Relaxed crystal structures

CaBi2O4 (C2/c), relaxed in r2SCANh:
{"group": "C2/c", "cell": {"a": 16.803, "b": 11.639, "c": 12.33, "beta": 125.14}, "sites": [["Ca", "8f", 0.047, 0.1002, 0.419], ["Ca", "8f", 0.206, 0.2127, 0.3361], ["Bi", "8f", 0.0627, 0.4055, 0.4402], ["Bi", "8f", 0.0836, 0.2596, 0.9885], ["Bi", "8f", 0.1475, 0.0969, 0.7682], ["Bi", "8f", 0.1915, 0.4607, 0.7842], ["O", "8f", 0.0035, 0.1073, 0.9237], ["O", "8f", 0.0609, 0.3638, 0.6056], ["O", "8f", 0.0637, 0.2829, 0.1383], ["O", "8f", 0.1019, 0.0615, 0.2844], ["O", "8f", 0.1451, 0.2719, 0.4536], ["O", "8f", 0.187, 0.081, 0.636], ["O", "8f", 0.2003, 0.4887, 0.6221], ["O", "8f", 0.2226, 0.1837, 0.1588]]}

CaAu2O4 (I41/a), relaxed in r2SCANh:
{"group": "I4_1/a", "origin": 2, "cell": {"a": 6.002, "c": 10.034}, "sites": [["Ca", "4b", 0, 0.25, 0.625], ["Au", "8c", 0, 0, 0], ["O", "16f", 0.293, 0.0942, 0.0758]]}

Hg2WO4 (C2/c), relaxed in r2SCANh:
{"group": "C2/c", "cell": {"a": 8.783, "b": 11.667, "c": 4.921, "beta": 115.07}, "sites": [["W", "4e", 0, 0.0977, 0.25], ["Hg", "8f", 0.3579, 0.1113, 0.0221], ["O", "8f", 0.1329, 0.0486, 0.6502], ["O", "8f", 0.142, 0.1917, 0.2015]]}

Pb2TiO4 (P42/mbc), relaxed in r2SCANh:
{"group": "P4_2/mbc", "cell": {"a": 8.669, "c": 6.01}, "sites": [["Ti", "4d", 0, 0.5, 0.25], ["Pb", "8h", 0.145, 0.1587, 0], ["O", "8g", 0.6594, 0.1594, 0.25], ["O", "8h", 0.0932, 0.6173, 0]]}

Bi2BeO4 (Fddd), relaxed in r2SCANh:
{"group": "Fddd", "origin": 2, "cell": {"a": 6.742, "b": 12.181, "c": 9.185}, "sites": [["Be", "8a", 0.125, 0.125, 0.125], ["Bi", "16g", 0.125, 0.125, 0.4358], ["O", "32h", -0.0161, 0.0579, 0.2412]]}

BaAu2O4 (I41/a), relaxed in r2SCANh:
{"group": "I4_1/a", "origin": 2, "cell": {"a": 6.462, "c": 10.223}, "sites": [["Ba", "4b", 0, 0.25, 0.625], ["Au", "8c", 0, 0, 0], ["O", "16f", 0.2641, 0.101, 0.0793]]}

MgAu2O4 (I41/a), relaxed in r2SCANh:
{"group": "I4_1/a", "origin": 2, "cell": {"a": 5.681, "c": 10.196}, "sites": [["Mg", "4b", 0, 0.25, 0.625], ["Au", "8c", 0, 0, 0], ["O", "16f", 0.3089, 0.0643, 0.086]]}

Bi2ZnO4 (P42/mbc), relaxed in r2SCANh:
{"group": "P4_2/mbc", "cell": {"a": 8.533, "c": 6.177}, "sites": [["Zn", "4d", 0, 0.5, 0.25], ["Bi", "8h", 0.1714, 0.1602, 0], ["O", "8g", 0.6755, 0.1755, 0.25], ["O", "8h", 0.0884, 0.6437, 0]]}

Bi2ZnO4 (P4/ncc), relaxed in r2SCANh:
{"group": "P4/ncc", "origin": 2, "cell": {"a": 8.665, "c": 5.807}, "sites": [["Zn", "4c", 0.25, 0.25, 0.9345], ["Bi", "8f", 0.921, 0.079, 0.25], ["O", "16g", 0.0506, 0.1395, 0.9106]]}

Pb2HfO4 (P42/mbc), relaxed in r2SCANh:
{"group": "P4_2/mbc", "cell": {"a": 8.884, "c": 6.371}, "sites": [["Hf", "4d", 0, 0.5, 0.25], ["Pb", "8h", 0.149, 0.1633, 0], ["O", "8g", 0.6657, 0.1657, 0.25], ["O", "8h", 0.0957, 0.6204, 0]]}

PbSc2O4 (Pnma), relaxed in r2SCANh:
{"group": "Pnma", "cell": {"a": 9.799, "b": 3.187, "c": 11.408}, "sites": [["Pb", "4c", 0.7533, 0.25, 0.6412], ["Sc", "4c", 0.42, 0.25, 0.1093], ["Sc", "4c", 0.4285, 0.25, 0.6129], ["O", "4c", 0.2064, 0.25, 0.1411], ["O", "4c", 0.1122, 0.25, 0.4811], ["O", "4c", 0.5232, 0.25, 0.7827], ["O", "4c", 0.4249, 0.25, 0.429]]}
